Relaxed surfaces of YZrNi2 (Pmma)

Miller indices refer to the conventional cell with roughly a = 4.2 Å, b = 3.5 Å, c = 10.0 Å. A slab's termination, or an adsorbate's site, needn't be the most stable one. Unless it was free, the lattice is the bulk crystal's, which may come from another functional.

A (111) slab (16 Ni, 8 Y and 8 Zr atoms), relaxed in r2SCAN:
32
Lattice="5.4861 0 0 2.2492 10.1654 0 0 0 24.0418" pbc="T T F"
Y 3.102 1.925 7.687
Ni 0.379 1.339 7.833
Zr 4.088 6.758 8.048
Ni 6.739 6.212 8.121
Y 6.946 8.914 8.271
Ni 4.215 9.507 8.485
Zr 5.776 3.906 8.577
Ni 3 4.477 8.781
Ni 3.665 0.623 10.088
Ni 4.734 5.616 10.245
Y 0.908 1.16 10.391
Zr 1.977 6.189 10.533
Zr 3.6 3.259 11.021
Y 4.726 8.307 10.994
Ni 0.861 3.881 11.129
Ni 1.981 8.883 11.083
Ni 2.376 4.852 12.912
Y 3.997 0.426 13.048
Zr 5.123 5.474 13.02
Ni 3.505 10.015 12.959
Zr 1.26 2.544 13.509
Y 2.329 7.573 13.65
Ni 3.989 3.117 13.797
Ni 5.058 8.11 13.953
Ni 5.723 4.256 15.261
Zr 2.947 4.827 15.465
Ni 6.757 9.391 15.557
Y 4.026 9.984 15.771
Ni 1.983 2.521 15.921
Zr 4.635 1.975 15.994
Ni 2.858 7.394 16.209
Y 5.62 6.808 16.355

A (001) slab (8 Ni, 4 Y and 4 Zr atoms), relaxed in r2SCAN with the first 8 atoms held:
16
Lattice="3.5127 0 0 0 4.214 0 0 0 32.712" pbc="T T F"
Y 0 1.053 12.428
Ni 1.756 3.16 13.011
Ni 1.756 1.053 14.678
Y 0 3.16 15.261
Zr 1.756 1.053 17.451
Ni 0 3.16 18.061
Ni 0 1.053 19.429
Zr 1.756 3.16 20.039
Zr 1.756 1.053 7.752
Ni 0 3.16 8.244
Ni 0 1.053 9.615
Zr 1.756 3.16 10.231
Y 0 1.053 22.232
Ni 1.756 3.16 22.858
Ni 1.756 1.053 24.358
Y 0 3.16 25.074

A (212) slab (28 Ni, 14 Y and 14 Zr atoms), relaxed in r2SCAN:
56
Lattice="8.1923 0 0 -2.1676 10.4458 0 0 0 26.5902" pbc="T T F"
Y 5.616 0.541 7.667
Ni 5.033 3.559 8.194
Ni 4.435 5.965 8.179
Zr 5.795 8.216 8.198
Y 1.55 2.899 8.509
Ni 0.08 7.335 8.726
Ni 8.052 0.358 8.77
Zr 6.832 5.243 8.855
Ni 3.935 1.911 9.344
Y 0.289 10.01 9.349
Zr 2.835 7.602 9.547
Ni 1.315 5.415 9.718
Ni 2.911 10.218 10.211
Y 6.606 2.276 10.341
Zr 3.933 4.564 10.334
Ni 5.331 6.859 10.327
Ni 1.064 1.489 10.847
Y 5.458 9.512 11.168
Zr -0.183 7.104 11.259
Ni 6.524 4.899 11.426
Ni 2.46 6.194 11.842
Zr 0.957 4.006 11.937
Y 3.568 1.582 12.047
Ni -0.109 9.684 12.14
Ni 6.137 0.804 12.696
Y 2.463 8.795 12.797
Zr 5.032 6.456 12.945
Ni 3.551 4.242 13.043
Ni -0.539 5.578 13.547
Zr 6.173 3.365 13.646
Y 0.549 1.026 13.793
Ni 5.068 9.017 13.894
Ni 3.122 0.137 14.45
Y -0.556 8.238 14.544
Ni 0.552 3.626 14.748
Zr 2.055 5.815 14.653
Ni 4.681 4.922 15.165
Zr 3.195 2.717 15.331
Y 5.747 0.309 15.423
Ni 1.949 8.331 15.743
Y 4.598 7.545 16.249
Ni 5.874 2.961 16.263
Zr -0.921 5.257 16.257
Ni -2.066 10.048 16.38
Ni 1.697 4.405 16.872
Zr 0.178 2.218 17.043
Ni -0.923 7.909 17.246
Y 0.556 10.257 17.241
Zr 4.372 4.578 17.736
Ni 3.152 9.463 17.82
Ni 2.933 2.486 17.865
Y 1.462 6.922 18.081
Zr 5.41 1.604 18.392
Ni 6.77 3.856 18.411
Ni 6.171 6.262 18.396
Y 5.589 9.28 18.923

A (110) slab (16 Ni, 8 Y and 8 Zr atoms), relaxed in r2SCAN:
32
Lattice="5.4861 0 0 0 9.8007 0 0 0 24.7437" pbc="T T F"
Y 1.076 8.296 7.515
Zr 3.879 6.063 7.916
Ni 3.776 8.567 8.019
Ni 1.082 5.67 8.164
Y 3.062 1.37 8.738
Ni 0.295 0.749 8.994
Zr 0.239 3.514 9.124
Ni 2.888 4.128 9.27
Ni 2.044 8.973 10.104
Ni 4.737 5.587 10.304
Y 4.752 8.364 10.449
Zr 1.965 6.276 10.476
Ni 3.627 0.86 11.506
Y 0.897 1.348 11.624
Ni 0.894 4.159 11.601
Zr 3.605 3.583 11.697
Zr 5.118 6.218 13.047
Ni 2.343 5.642 13.143
Y 2.339 8.453 13.119
Ni 5.096 8.941 13.237
Y 3.971 1.437 14.295
Zr 1.272 3.525 14.267
Ni 3.986 4.214 14.44
Ni 1.193 0.828 14.64
Ni 0.349 5.673 15.473
Zr 2.998 6.287 15.62
Ni 2.942 9.051 15.75
Y 0.175 8.43 16.006
Ni 2.155 4.131 16.579
Ni 4.947 1.233 16.725
Zr 4.844 3.738 16.827
Y 2.161 1.504 17.228

A (013) slab (20 Ni, 10 Y and 10 Zr atoms), relaxed in r2SCAN:
40
Lattice="4.214 0 0 0 14.3912 0 0 0 26.09" pbc="T T F"
Ni 1.053 0.931 7.765
Y 1.053 3.559 7.921
Y 3.16 13.417 8.137
Zr 1.053 10.127 8.22
Ni 1.053 7.533 8.291
Ni 3.16 1.922 8.701
Zr 3.16 6.148 8.886
Ni 3.16 8.784 8.958
Ni 1.053 12.378 9.631
Y 1.053 0.942 10.33
Ni 1.053 5.301 10.259
Zr 1.053 7.969 10.71
Y 3.16 10.82 10.741
Zr 3.16 3.661 10.877
Ni 3.16 13.62 10.936
Ni 3.16 6.273 11.475
Ni 1.053 2.841 12.511
Ni 1.053 9.983 12.543
Y 1.053 12.798 12.627
Zr 1.053 5.45 12.944
Zr 3.16 1.225 13.146
Y 3.16 8.267 13.463
Ni 3.16 11.083 13.547
Ni 3.16 3.834 13.579
Ni 1.053 0.402 14.615
Zr 1.053 3.014 15.213
Ni 1.053 7.445 15.154
Y 1.053 10.245 15.349
Zr 3.16 13.096 15.38
Ni 3.16 1.374 15.831
Y 3.16 5.732 15.76
Ni 3.16 8.688 16.459
Ni 1.053 12.282 17.132
Zr 1.053 0.527 17.204
Ni 1.053 4.753 17.389
Ni 3.16 13.532 17.799
Zr 3.16 10.939 17.87
Y 1.053 7.649 17.953
Y 3.16 3.115 18.169
Ni 3.16 5.744 18.325

A (114) slab (24 Ni, 12 Y and 12 Zr atoms), relaxed in r2SCAN with the first 18 atoms held:
48
Lattice="5.4861 0 0 -1.9754 14.5787 0 0 0 25.8559" pbc="T T F"
Ni 0.946 3.934 10.95
Ni -0.672 6.054 11.278
Zr 1.577 9.915 11.516
Y 2.071 6.446 11.709
Ni -1.166 10.325 11.968
Ni 2.701 12.244 12.074
Y 1.44 1.544 12.333
Zr -0.042 12.654 12.526
Ni 4.183 1.936 12.764
Ni 2.565 4.056 13.092
Zr -0.672 7.918 13.33
Y -0.178 4.448 13.523
Ni 2.071 8.328 13.782
Ni 0.452 10.246 13.888
Y 2.701 14.126 14.146
Zr 3.195 10.656 14.339
Ni -0.042 14.518 14.578
Ni 0.315 2.059 14.906
Ni -0.99 11.27 7.63
Y 1.62 10.34 7.967
Zr 0.405 13.596 7.996
Ni 3.175 13.918 8.471
Y 0.615 5.546 8.735
Ni 3.355 1.229 8.771
Zr 0.728 1.736 9.051
Ni 3.319 6.213 9.366
Ni 1.729 8.083 9.502
Y -0.993 8.584 9.685
Zr -1.575 11.85 9.835
Ni 1.165 12.234 10.046
Ni -0.499 14.204 10.284
Y 3.617 3.533 10.406
Zr 2.168 14.546 10.78
Zr 2.604 6.025 15.076
Y 3.13 2.46 15.45
Ni -0.215 6.367 15.572
Ni 3.607 8.338 15.81
Zr 0.861 8.721 16.021
Y 0.279 11.987 16.171
Ni 3.043 12.488 16.353
Ni 1.453 14.359 16.49
Zr 0.534 4.257 16.805
Y 0.646 0.447 17.121
Ni 3.393 4.764 17.085
Ni 1.597 6.653 17.384
Zr 4.367 6.976 17.86
Y 3.152 10.232 17.889
Ni 0.276 9.302 18.226

A (113) slab (20 Ni, 10 Y and 10 Zr atoms), relaxed in r2SCAN:
40
Lattice="5.4861 0 0 1.2615 12.7113 0 0 0 24.3858" pbc="T T F"
Y 6.154 11.972 7.597
Zr 2.321 5.704 7.969
Ni 2.126 0.084 8.07
Ni 0.601 1.94 8.08
Y 3.388 2.459 8.202
Ni 3.388 7.889 8.291
Ni 5.052 5.92 8.433
Zr 6.228 8.355 8.661
Y 3.555 10.327 9.565
Ni 3.644 0.253 9.905
Zr 0.433 3.906 9.891
Ni 6.319 10.63 9.965
Ni 3.126 4.507 10.1
Ni 1.336 6.357 10.251
Y 0.852 0.618 10.418
Zr 4.061 6.893 10.556
Zr 3.529 2.4 11.766
Y 1.438 8.592 11.991
Ni 4.72 4.801 12.103
Ni 4.195 9.143 12.184
Ni 2.553 11.125 12.202
Ni 0.766 2.756 12.282
Y 5.31 11.676 12.395
Zr 1.957 5.157 12.62
Zr 1.425 0.663 13.83
Y 4.635 6.939 13.967
Ni 4.15 1.2 14.135
Ni 2.36 3.049 14.286
Ni 5.914 9.638 14.421
Zr 5.053 3.651 14.495
Ni 1.843 7.304 14.48
Y 3.192 9.941 14.821
Zr 6.005 11.913 15.725
Ni 0.434 1.636 15.953
Ni 3.359 12.379 16.094
Y 2.098 5.097 16.184
Ni 4.885 5.617 16.306
Ni 3.36 7.473 16.316
Zr 3.165 1.852 16.416
Y 6.079 8.296 16.789

A (223) slab (36 Ni, 18 Y and 18 Zr atoms), relaxed in r2SCAN with the first 28 atoms held:
72
Lattice="5.4861 0 0 1.2615 21.2071 0 0 0 26.5668" pbc="T T F"
Zr 4.814 15.224 11.202
Ni 0.315 1.543 11.391
Ni 2.071 15.788 11.435
Y 3.058 2.082 11.613
Y 5.938 20.155 11.779
Ni 1.44 6.449 11.957
Ni 3.195 20.694 12.001
Zr 4.183 7.013 12.19
Zr 0.315 4.106 12.449
Ni 2.565 11.632 12.638
Ni 3.058 4.669 12.682
Y 5.308 12.171 12.86
Y 1.44 9.037 13.026
Ni 4.183 9.575 13.248
Ni 3.689 16.538 13.204
Zr 6.432 17.101 13.437
Zr 2.565 14.194 13.696
Ni 3.552 0.513 13.885
Ni 5.308 14.758 13.929
Y 0.809 1.052 14.107
Y 3.689 19.125 14.273
Ni 4.677 5.419 14.451
Ni 6.432 19.664 14.495
Zr 1.934 5.983 14.684
Zr 3.552 3.076 14.943
Ni 5.801 10.602 15.132
Ni 0.809 3.64 15.176
Y 3.058 11.141 15.354
Y 4.409 14.377 7.672
Ni 1.622 13.716 7.858
Y 6.089 11.128 8.002
Ni 3.325 12.037 8.276
Ni 2.545 18.491 8.628
Zr 5.366 19.026 8.66
Zr 1.558 16.147 8.884
Ni 2.69 2.526 9.042
Y 5.401 3.102 9.028
Ni 4.275 16.711 9.084
Y 2.711 21.142 9.241
Ni 4.212 0.518 9.497
Ni 3.574 7.307 9.759
Zr 0.879 7.884 9.885
Ni 4.912 12.708 9.96
Zr 2.577 4.989 10.092
Ni 5.292 5.523 10.286
Y 3.619 10.049 10.371
Y 2.117 13.183 10.403
Ni 0.878 10.467 10.618
Ni 5.93 17.595 10.744
Zr 3.177 18.156 11.034
Y 4.626 8.037 15.542
Ni 1.405 15.606 15.777
Ni 1.882 8.534 15.907
Zr 4.118 16.173 15.872
Zr 5.843 13.204 16.039
Ni 3.06 13.735 16.366
Ni 2.508 20.72 16.4
Y 3.987 0.09 16.642
Ni 2.446 4.544 16.847
Y 1.215 18.162 16.814
Ni 3.922 18.626 16.939
Zr 5.182 5.107 17.034
Zr 1.323 2.195 17.243
Ni 4.148 2.759 17.338
Ni 3.575 9.591 17.671
Y 0.853 10.173 17.92
Ni 4.87 14.669 17.89
Ni 5.097 7.564 18.081
Y 2.376 6.959 18.161
Zr 2.113 15.101 18.224
Zr 3.782 12.31 18.417
Ni 1.169 12.839 18.386

A (001) slab (16 Ni, 8 Y and 8 Zr atoms), relaxed in r2SCAN:
32
Lattice="5.4861 0 0 0.9877 5.3964 0 0 0 33.234" pbc="T T F"
Ni 5.473 1.658 7.951
Ni 2.586 5.122 7.974
Y 2.671 2.254 8.144
Y 5.391 4.52 8.14
Zr 5.217 1.966 10.391
Zr 2.872 4.781 10.406
Ni 2.444 2.043 10.989
Ni 5.641 4.707 10.986
Ni 0.798 0.686 12.402
Ni 4.054 3.362 12.387
Zr 3.549 0.669 12.987
Zr 1.303 3.379 12.987
Y 0.81 0.679 15.196
Y 4.043 3.367 15.169
Ni 3.556 0.665 15.768
Ni 1.298 3.381 15.769
Ni 5.165 2.032 17.431
Ni 2.926 4.713 17.429
Y 2.425 2.019 18.003
Y 5.666 4.727 18.03
Zr 5.173 2.028 20.211
Zr 2.92 4.715 20.211
Ni 2.438 2.012 20.797
Ni 5.655 4.732 20.812
Ni 0.791 0.654 22.21
Ni 4.068 3.387 22.213
Zr 3.505 0.731 22.808
Zr 1.351 3.313 22.793
Y 0.564 0.444 25.054
Y 4.318 3.574 25.059
Ni 3.249 1.04 25.247
Ni 1.637 2.972 25.225

A (100) slab (12 Ni, 6 Y and 6 Zr atoms), relaxed in r2SCAN:
24
Lattice="3.5127 0 0 0 9.8007 0 0 0 25.835" pbc="T T F"
Y 0 1.324 7.557
Ni 1.756 8.893 7.788
Ni 0 4.168 7.853
Zr 1.756 6.136 7.957
Ni 1.756 0.881 9.604
Zr 1.756 3.518 9.709
Ni 0 5.636 9.802
Y 0 8.434 9.783
Y 0 1.418 11.826
Ni 0 4.207 11.884
Zr 1.756 6.192 11.864
Ni 1.756 8.968 11.888
Ni 1.756 0.832 13.947
Zr 1.756 3.609 13.971
Ni 0 5.594 13.951
Y 0 8.383 14.009
Ni 0 4.165 16.033
Y 0 1.366 16.052
Zr 1.756 6.283 16.126
Ni 1.756 8.92 16.231
Zr 1.756 3.665 17.878
Ni 1.756 0.908 18.047
Ni 0 5.633 17.982
Y 0 8.477 18.278

A (112) slab (20 Ni, 10 Y and 10 Zr atoms), relaxed in r2SCAN with the first 16 atoms held:
40
Lattice="5.4861 0 0 -0.9877 11.1882 0 0 0 26.3859" pbc="T T F"
Ni 3.552 0.405 11.268
Y 1.44 8.971 11.364
Y 0.809 0.916 11.549
Ni 4.183 9.482 11.645
Ni 4.677 5.217 12.377
Zr 3.552 2.834 12.605
Zr 1.934 5.752 12.671
Ni 0.809 3.368 12.899
Ni 0.315 10.292 13.631
Y 4.677 7.67 13.727
Y 3.058 10.803 13.912
Ni 1.934 8.18 14.009
Ni 2.428 3.916 14.741
Zr 1.303 1.532 14.968
Zr -0.315 4.45 15.035
Ni 4.046 2.067 15.263
Zr 2.395 5.367 8.076
Ni 3.341 7.632 8.176
Zr 0.725 8.175 8.205
Ni -0.36 5.758 8.449
Ni 0.548 1.706 8.953
Y 3.657 10.208 8.967
Y 3.255 2.159 9.139
Ni 0.91 10.755 9.267
Ni 1.445 6.51 10.07
Zr 0.372 4.032 10.285
Ni 3.084 4.577 10.454
Zr 4.15 6.99 10.459
Y 2.369 6.397 16.059
Ni 3.6 9.107 16.143
Y 0.859 9.501 16.438
Ni -0.427 6.811 16.546
Ni 0.189 2.771 17.025
Zr 4.581 0.402 17.166
Zr 2.906 3.306 17.258
Ni 1.891 0.96 17.363
Ni 1.148 7.308 18.305
Ni 2.842 5.599 18.546
Y 0.059 4.923 18.662
Y 3.874 8.176 18.672

A (103) slab (16 Ni, 8 Y and 8 Zr atoms), relaxed in r2SCAN:
32
Lattice="3.5127 0 0 0 15.9961 0 0 0 25.418" pbc="T T F"
Ni 0 1.178 7.982
Y 0 6.261 8.06
Zr 1.756 3.119 8.707
Ni 1.756 10.5 8.827
Ni 1.756 8.045 8.86
Y 0 12.712 9.36
Zr 1.756 0.044 9.542
Ni 0 4.425 10.205
Ni 0 1.894 10.306
Y 0 9.346 10.504
Zr 1.756 6.321 11.022
Ni 1.756 11.369 11.166
Ni 1.756 14.081 11.164
Zr 1.756 3.073 11.949
Y 0 0.035 12.514
Ni 0 5.073 12.668
Ni 0 7.593 12.75
Y 0 12.63 12.904
Zr 1.756 9.592 13.469
Ni 1.756 1.297 14.252
Ni 1.756 14.58 14.254
Zr 1.756 6.345 14.396
Y 0 3.32 14.914
Ni 0 10.772 15.112
Ni 0 8.241 15.213
Zr 1.756 12.621 15.876
Y 0 15.95 16.058
Ni 1.756 2.165 16.591
Ni 1.756 4.621 16.558
Zr 1.756 9.547 16.711
Y 0 6.404 17.358
Ni 0 11.488 17.436

A (103) slab (24 Ni, 12 Y and 12 Zr atoms), relaxed in r2SCAN:
48
Lattice="3.5127 0 0 0 15.9961 0 0 0 30.5818" pbc="T T F"
Ni 0 1.25 7.856
Y 0 6.293 8.119
Zr 1.756 3.154 8.663
Ni 1.756 10.446 8.926
Ni 1.756 8.036 8.971
Zr 1.756 0.038 9.366
Y 0 12.641 9.382
Ni 0 1.878 10.2
Ni 0 4.412 10.222
Y 0 9.316 10.631
Zr 1.756 6.299 11.097
Ni 1.756 14.038 11.076
Ni 1.756 11.345 11.253
Zr 1.756 3.047 11.903
Y 0 15.98 12.257
Ni 0 5.073 12.688
Ni 0 7.578 12.877
Y 0 12.597 12.983
Zr 1.756 9.619 13.63
Ni 1.756 1.358 13.995
Ni 1.756 14.575 13.958
Zr 1.756 6.404 14.487
Y 0 3.394 14.877
Ni 0 8.409 15.244
Ni 0 10.917 15.338
Y 0 15.933 15.705
Zr 1.756 12.923 16.095
Ni 1.756 1.972 16.587
Ni 1.756 4.751 16.624
Zr 1.756 9.707 16.952
Y 0 6.73 17.599
Ni 0 11.749 17.705
Ni 0 14.254 17.894
Y 0 3.347 18.325
Zr 1.756 0.284 18.679
Ni 1.756 7.981 19.329
Ni 1.756 5.288 19.505
Zr 1.756 13.028 19.485
Y 0 10.01 19.951
Ni 0 1.452 20.382
Ni 0 14.915 20.36
Zr 1.756 3.292 21.215
Y 0 6.685 21.2
Ni 1.756 11.29 21.61
Ni 1.756 8.88 21.656
Zr 1.756 0.176 21.919
Y 0 13.033 22.463
Ni 0 2.08 22.725
